Relaxed structures from a DFT study of SiH3SiH2 adsorbed on Si-terminated TaSi2(10-12) precovered with 9.2 Cl per nm²

They can include metastable forms and reference structures, such as a clean host or a free molecule. Learned potentials proposed many of the starting structures, and made any amorphous part.

A slab (Cl14H5Si62Ta27), relaxed in rev-vdW-DF2 with the first 45 atoms held:
108
Lattice="14.3049 0 0 -4.6427 10.6756 0 0 0 27.5" pbc="T T F"
Si 10.787 1.638 6
Si 6.519 2.264 6.038
Si -0.298 5.197 6
Si 9.74 5.822 6.038
Si 2.923 8.755 6
Si -1.344 9.381 6.038
Si 13.721 0.529 6.488
Si 2.636 4.087 6.488
Si 5.857 7.646 6.488
Ta 8.317 0.564 6.88
Si 4.068 1.101 6.86
Ta 11.538 4.123 6.88
Si 7.289 4.66 6.86
Ta 0.454 7.681 6.88
Si 10.509 8.218 6.86
Ta 0.257 3.004 7.31
Ta 3.478 6.563 7.31
Ta 6.698 10.121 7.31
Ta 1.67 0.107 7.74
Ta 4.891 3.665 7.74
Ta 8.112 7.224 7.74
Si 9.069 3.049 7.759
Si -2.015 6.607 7.759
Si 1.205 10.166 7.759
Si 12.182 1.921 8.132
Si 1.098 5.48 8.132
Si 4.319 9.038 8.132
Si 6.761 2.045 8.581
Si 2.493 2.671 8.62
Si 9.981 5.604 8.581
Si 5.714 6.229 8.62
Si -1.103 9.162 8.581
Si 8.935 9.788 8.62
Si 9.695 0.936 9.069
Si -1.389 4.494 9.069
Si 1.831 8.053 9.069
Si 0.042 1.508 9.442
Si 3.263 5.067 9.442
Si 6.483 8.625 9.442
Ta 4.291 0.971 9.461
Ta 7.512 4.53 9.461
Ta 10.733 8.088 9.461
Ta 10.536 3.411 9.891
Ta -0.548 6.97 9.891
Ta 2.672 10.528 9.891
Ta 11.946 0.522 10.329
Si 5.054 3.44 10.299
Ta 0.861 4.066 10.301
Si 8.253 7.031 10.321
Ta 4.087 7.602 10.314
Si -2.79 10.57 10.339
Si 8.118 2.316 10.661
Si 11.353 5.867 10.69
Si 0.307 9.437 10.694
Si 2.724 2.44 11.109
Si 12.854 3.161 11.239
Si 5.914 5.988 11.24
Si 1.708 6.643 11.197
Si 4.925 10.215 11.226
Si 9.123 9.597 11.259
Si 5.688 1.336 11.684
Si 8.912 4.935 11.717
Si -2.215 8.501 11.777
Ta 6.707 8.501 11.949
Ta 0.385 1.432 12.04
Ta 3.501 4.879 11.977
Si -0.824 5.486 12.028
Si 10.145 1.995 12.072
Si 2.45 9.015 12.169
Ta 6.541 3.77 12.404
Ta 9.754 7.355 12.381
Ta 3.371 0.229 12.465
Ta 7.92 0.902 12.828
Ta 0.067 7.977 12.797
Si 12.216 1.46 12.859
Ta 11.171 4.409 12.869
Si 4.411 7.713 12.858
Si 4.17 2.647 13.187
Si 1.187 5.319 13.162
Si 7.383 6.326 13.272
Si -3.669 9.951 13.266
Si 1.834 3.073 13.616
Si -2.261 6.746 13.619
Si 8.714 3.265 13.658
Si 1.041 10.296 13.707
Si 4.605 9.719 14.028
Cl 4.088 6.042 14.209
Cl 6.855 9.824 14.167
Si -0.481 1.77 14.478
Cl 9.576 8.553 14.665
Cl 5.539 3.228 14.82
Cl -1.349 3.849 14.834
Cl 1.077 6.885 14.863
Cl -2.097 10.332 14.871
Cl 9.857 4.45 15.096
Cl 8.333 1.704 15.307
Cl 7.158 6.394 15.377
Cl -2.104 6.995 15.714
Cl 2.015 3.16 15.776
Cl 1.028 10.304 15.811
Cl 4.332 9.077 16.006
H 11.941 0.748 16.719
Si 13.417 1 16.677
H 9.491 10.382 16.882
H -0.603 3.96 17.883
Si -0.297 2.571 18.325
H 1.145 2.437 18.669
H 13.184 2.241 19.528

A slab (Cl14H5Si62Ta27), relaxed in rev-vdW-DF2 with the first 45 atoms held:
108
Lattice="14.3049 0 0 -4.6427 10.6756 0 0 0 27.5" pbc="T T F"
Si 10.787 1.638 6
Si 6.519 2.264 6.038
Si -0.298 5.197 6
Si 9.74 5.822 6.038
Si 2.923 8.755 6
Si -1.344 9.381 6.038
Si 13.721 0.529 6.488
Si 2.636 4.087 6.488
Si 5.857 7.646 6.488
Ta 8.317 0.564 6.88
Si 4.068 1.101 6.86
Ta 11.538 4.123 6.88
Si 7.289 4.66 6.86
Ta 0.454 7.681 6.88
Si 10.509 8.218 6.86
Ta 0.257 3.004 7.31
Ta 3.478 6.563 7.31
Ta 6.698 10.121 7.31
Ta 1.67 0.107 7.74
Ta 4.891 3.665 7.74
Ta 8.112 7.224 7.74
Si 9.069 3.049 7.759
Si -2.015 6.607 7.759
Si 1.205 10.166 7.759
Si 12.182 1.921 8.132
Si 1.098 5.48 8.132
Si 4.319 9.038 8.132
Si 6.761 2.045 8.581
Si 2.493 2.671 8.62
Si 9.981 5.604 8.581
Si 5.714 6.229 8.62
Si -1.103 9.162 8.581
Si 8.935 9.788 8.62
Si 9.695 0.936 9.069
Si -1.389 4.494 9.069
Si 1.831 8.053 9.069
Si 0.042 1.508 9.442
Si 3.263 5.067 9.442
Si 6.483 8.625 9.442
Ta 4.291 0.971 9.461
Ta 7.512 4.53 9.461
Ta 10.733 8.088 9.461
Ta 10.536 3.411 9.891
Ta -0.548 6.97 9.891
Ta 2.672 10.528 9.891
Ta 11.946 0.522 10.329
Si 5.054 3.44 10.299
Ta 0.861 4.066 10.301
Si 8.253 7.031 10.321
Ta 4.087 7.602 10.314
Si -2.79 10.57 10.339
Si 8.117 2.316 10.661
Si 11.353 5.867 10.69
Si 0.307 9.437 10.694
Si 2.725 2.44 11.109
Si 12.854 3.162 11.238
Si 5.914 5.987 11.24
Si 1.708 6.643 11.196
Si 4.925 10.215 11.226
Si 9.123 9.597 11.259
Si 5.688 1.335 11.684
Si 8.912 4.934 11.717
Si -2.215 8.501 11.777
Ta 6.707 8.501 11.949
Ta 0.385 1.432 12.041
Ta 3.501 4.879 11.977
Si -0.824 5.486 12.028
Si 10.145 1.994 12.071
Si 2.45 9.015 12.169
Ta 6.541 3.771 12.404
Ta 9.754 7.355 12.38
Ta 3.37 0.229 12.465
Ta 7.92 0.902 12.828
Ta 0.066 7.977 12.797
Si 12.216 1.463 12.858
Ta 11.172 4.407 12.869
Si 4.411 7.712 12.858
Si 4.17 2.647 13.187
Si 1.187 5.32 13.162
Si 7.384 6.326 13.272
Si -3.67 9.95 13.265
Si 1.834 3.073 13.615
Si -2.261 6.746 13.619
Si 8.713 3.265 13.658
Si 1.04 10.296 13.707
Si 4.606 9.719 14.027
Cl 4.088 6.042 14.209
Cl 6.856 9.825 14.167
Si -0.479 1.769 14.477
Cl 9.577 8.551 14.664
Cl 5.539 3.228 14.82
Cl -1.346 3.85 14.835
Cl 1.077 6.886 14.864
Cl -2.098 10.332 14.872
Cl 9.858 4.447 15.096
Cl 8.332 1.702 15.307
Cl 7.16 6.394 15.377
Cl -2.104 6.995 15.714
Cl 2.016 3.159 15.774
Cl 1.028 10.305 15.811
Cl 4.333 9.077 16.005
H 11.913 0.799 16.71
Si 13.397 0.999 16.672
H 9.427 10.356 16.87
H -0.56 3.937 17.91
Si -0.27 2.539 18.332
H 1.174 2.378 18.658
H 13.22 2.206 19.54

A slab (Cl14H5Si62Ta27), relaxed in rev-vdW-DF2 with the first 45 atoms held:
108
Lattice="14.3049 0 0 -4.6427 10.6756 0 0 0 27.5" pbc="T T F"
Si 10.787 1.638 6
Si 6.519 2.264 6.038
Si -0.298 5.197 6
Si 9.74 5.822 6.038
Si 2.923 8.755 6
Si -1.344 9.381 6.038
Si 13.721 0.529 6.488
Si 2.636 4.087 6.488
Si 5.857 7.646 6.488
Ta 8.317 0.564 6.88
Si 4.068 1.101 6.86
Ta 11.538 4.123 6.88
Si 7.289 4.66 6.86
Ta 0.454 7.681 6.88
Si 10.509 8.218 6.86
Ta 0.257 3.004 7.31
Ta 3.478 6.563 7.31
Ta 6.698 10.121 7.31
Ta 1.67 0.107 7.74
Ta 4.891 3.665 7.74
Ta 8.112 7.224 7.74
Si 9.069 3.049 7.759
Si -2.015 6.607 7.759
Si 1.205 10.166 7.759
Si 12.182 1.921 8.132
Si 1.098 5.48 8.132
Si 4.319 9.038 8.132
Si 6.761 2.045 8.581
Si 2.493 2.671 8.62
Si 9.981 5.604 8.581
Si 5.714 6.229 8.62
Si -1.103 9.162 8.581
Si 8.935 9.788 8.62
Si 9.695 0.936 9.069
Si -1.389 4.494 9.069
Si 1.831 8.053 9.069
Si 0.042 1.508 9.442
Si 3.263 5.067 9.442
Si 6.483 8.625 9.442
Ta 4.291 0.971 9.461
Ta 7.512 4.53 9.461
Ta 10.733 8.088 9.461
Ta 10.536 3.411 9.891
Ta -0.548 6.97 9.891
Ta 2.672 10.528 9.891
Ta 11.946 0.523 10.33
Si 5.055 3.441 10.3
Ta 0.861 4.066 10.301
Si 8.254 7.031 10.323
Ta 4.087 7.601 10.313
Si -2.791 10.57 10.337
Si 8.118 2.317 10.662
Si 11.351 5.867 10.692
Si 0.309 9.436 10.692
Si 2.725 2.441 11.111
Si 12.854 3.158 11.239
Si 5.915 5.987 11.24
Si 1.708 6.642 11.195
Si 4.925 10.214 11.226
Si 9.12 9.597 11.257
Si 5.688 1.338 11.683
Si 8.913 4.935 11.72
Si -2.212 8.498 11.77
Ta 6.705 8.499 11.948
Ta 0.387 1.431 12.039
Ta 3.502 4.879 11.978
Si -0.824 5.485 12.027
Si 10.148 1.992 12.071
Si 2.45 9.013 12.165
Ta 6.54 3.771 12.406
Ta 9.752 7.36 12.385
Ta 3.374 0.227 12.456
Ta 7.919 0.903 12.828
Ta 0.066 7.976 12.796
Si 12.218 1.464 12.868
Ta 11.176 4.404 12.872
Si 4.41 7.711 12.858
Si 4.163 2.646 13.191
Si 1.187 5.318 13.16
Si 7.384 6.326 13.274
Si -3.669 9.945 13.251
Si 1.832 3.068 13.629
Si -2.263 6.746 13.619
Si 8.714 3.266 13.658
Si 1.044 10.296 13.703
Si 4.599 9.716 14.028
Cl 4.089 6.04 14.21
Cl 6.843 9.818 14.162
Si -0.468 1.745 14.482
Cl 9.568 8.574 14.677
Cl 5.536 3.226 14.822
Cl -1.342 3.845 14.819
Cl -2.076 10.312 14.85
Cl 1.076 6.887 14.862
Cl 9.861 4.44 15.098
Cl 8.329 1.7 15.306
Cl 7.163 6.394 15.379
Cl -2.107 6.992 15.715
Cl 1.97 3.159 15.793
Cl 1.022 10.306 15.809
Cl 4.323 9.074 16.006
H 12.299 0.169 16.732
Si 13.539 1.007 16.722
H 13.232 2.294 17.418
H -3.483 9.197 17.415
H 2.221 0.685 17.862
Si -3.693 10.588 17.9
H -4.207 10.542 19.304

A slab (Cl14Si60Ta27), relaxed in rev-vdW-DF2 with the first 45 atoms held:
101
Lattice="14.3049 0 0 -4.6427 10.6756 0 0 0 27.5" pbc="T T F"
Si 10.787 1.638 6
Si 6.519 2.264 6.038
Si -0.298 5.197 6
Si 9.74 5.822 6.038
Si 2.923 8.755 6
Si -1.344 9.381 6.038
Si 13.721 0.529 6.488
Si 2.636 4.087 6.488
Si 5.857 7.646 6.488
Ta 8.317 0.564 6.88
Si 4.068 1.101 6.86
Ta 11.538 4.123 6.88
Si 7.289 4.66 6.86
Ta 0.454 7.681 6.88
Si 10.509 8.218 6.86
Ta 0.257 3.004 7.31
Ta 3.478 6.563 7.31
Ta 6.698 10.121 7.31
Ta 1.67 0.107 7.74
Ta 4.891 3.665 7.74
Ta 8.112 7.224 7.74
Si 9.069 3.049 7.759
Si -2.015 6.607 7.759
Si 1.205 10.166 7.759
Si 12.182 1.921 8.132
Si 1.098 5.48 8.132
Si 4.319 9.038 8.132
Si 6.761 2.045 8.581
Si 2.493 2.671 8.62
Si 9.981 5.604 8.581
Si 5.714 6.229 8.62
Si -1.103 9.162 8.581
Si 8.935 9.788 8.62
Si 9.695 0.936 9.069
Si -1.389 4.494 9.069
Si 1.831 8.053 9.069
Si 0.042 1.508 9.442
Si 3.263 5.067 9.442
Si 6.483 8.625 9.442
Ta 4.291 0.971 9.461
Ta 7.512 4.53 9.461
Ta 10.733 8.088 9.461
Ta 10.536 3.411 9.891
Ta -0.548 6.97 9.891
Ta 2.672 10.528 9.891
Ta 11.945 0.535 10.334
Si 5.054 3.438 10.3
Ta 0.859 4.058 10.296
Si 8.254 7.033 10.322
Ta 4.086 7.599 10.31
Si -2.797 10.569 10.335
Si 8.128 2.319 10.664
Si 11.347 5.866 10.697
Si 0.305 9.435 10.693
Si 2.724 2.443 11.108
Si 12.853 3.163 11.22
Si 5.912 5.986 11.244
Si 1.709 6.648 11.191
Si 4.931 10.216 11.223
Si 9.116 9.606 11.259
Si 5.686 1.338 11.69
Si 8.922 4.934 11.729
Si -2.223 8.507 11.776
Ta 0.373 1.428 11.997
Ta 3.491 4.876 11.987
Si -0.83 5.493 12.029
Ta 6.705 8.501 11.953
Si 10.186 1.963 12.068
Si 2.454 9.016 12.175
Ta 6.543 3.769 12.401
Ta 9.749 7.364 12.386
Ta 3.36 0.234 12.461
Ta 7.925 0.905 12.825
Ta 0.062 7.978 12.794
Si 12.282 1.566 12.919
Ta 11.195 4.4 12.896
Si 4.41 7.706 12.852
Si 4.163 2.653 13.193
Si 1.192 5.332 13.152
Si 7.388 6.321 13.274
Si -3.693 9.973 13.278
Si 1.8 3.017 13.648
Si 8.727 3.259 13.645
Si -2.268 6.758 13.622
Si 1.039 10.294 13.704
Si 4.63 9.723 14.011
Cl 4.09 6.042 14.21
Cl 6.859 9.834 14.165
Si -0.449 1.548 14.66
Cl 9.572 8.57 14.677
Cl 5.542 3.228 14.819
Cl -1.356 3.916 14.77
Cl 1.079 6.854 14.852
Cl -2.09 10.344 14.857
Cl 9.848 4.419 15.105
Cl 8.317 1.677 15.298
Cl 7.162 6.383 15.375
Cl -2.088 7.06 15.699
Cl 1.994 3.231 15.775
Cl 1.023 10.3 15.805
Cl 4.326 9.063 15.976
